Relaxed structures: Fd-3m Si(111) on P-3m1 CaI2(0001)

4 cells of Si(111) on 3 of CaI2(0001), with [1-10] along [1-100]; the film is strained by +0.9% and +0.9% in the plane and −0.3% along its normal. The learned potential PET-MAD placed the film on the substrate, for up to three pairs of terminations. DFT then relaxed up to 6 Å on each side of the interface, with the rest of the substrate held and the rest of the film rigid, and the same atoms of each slab alone.

The strained slab of Fd-3m Si(111) alone (H4Si64), relaxed in r2SCAN+rVV10:
68
Lattice="0 7.7468 0 -6.7089 -3.8734 0 0 0 38.4" pbc="T T F"
Si -4.474 -0.245 7.24
Si -1.119 1.691 7.237
Si -4.474 3.628 7.236
Si -1.119 5.565 7.237
Si -3.354 1.693 7.829
Si -0.001 3.629 7.83
Si -3.354 5.565 7.829
Si 0 7.502 7.829
Si -6.707 -0.24 10.21
Si -3.352 1.696 10.209
Si -6.707 3.633 10.209
Si -3.352 5.57 10.209
Si -5.588 -2.177 10.97
Si -2.234 -0.24 10.97
Si -5.589 1.697 10.97
Si -2.235 3.633 10.97
Si -5.592 -2.18 13.333
Si -2.238 -0.244 13.333
Si -5.592 1.693 13.333
Si -2.238 3.63 13.333
Si -4.473 -0.244 14.104
Si -1.119 1.693 14.104
Si -4.473 3.629 14.104
Si -1.119 5.566 14.104
Si -4.474 -0.244 16.459
Si -1.12 1.693 16.459
Si -4.474 3.63 16.459
Si -1.12 5.566 16.459
Si -3.355 1.693 17.23
Si -0.001 3.629 17.23
Si -3.355 5.566 17.23
Si -0.001 7.503 17.23
Si -3.356 1.693 19.585
Si -0.002 3.63 19.585
Si -3.356 5.566 19.585
Si -0.002 7.503 19.585
Si -5.591 -2.181 20.357
Si -2.237 -0.244 20.357
Si -5.591 1.693 20.357
Si -2.237 3.629 20.357
Si -5.592 -2.18 22.711
Si -2.238 -0.244 22.711
Si -5.592 1.693 22.711
Si -2.238 3.63 22.711
Si -4.473 -0.244 23.483
Si -1.119 1.693 23.483
Si -4.473 3.629 23.483
Si -1.119 5.566 23.483
Si -4.478 -0.244 25.832
Si -1.123 1.693 25.832
Si -4.478 3.63 25.832
Si -1.123 5.566 25.832
Si -3.359 1.693 26.601
Si -0.005 3.629 26.601
Si -3.359 5.566 26.601
Si -0.005 7.503 26.601
Si -3.364 1.694 28.952
Si -0.01 3.631 28.952
Si -3.364 5.568 28.952
Si -0.01 7.505 28.952
Si -5.6 -2.178 29.694
Si -2.246 -0.242 29.694
Si -5.6 1.695 29.694
Si -2.246 3.632 29.694
H -5.6 -2.176 31.189
H -2.246 -0.24 31.189
H -5.6 1.697 31.189
H -2.246 3.634 31.189
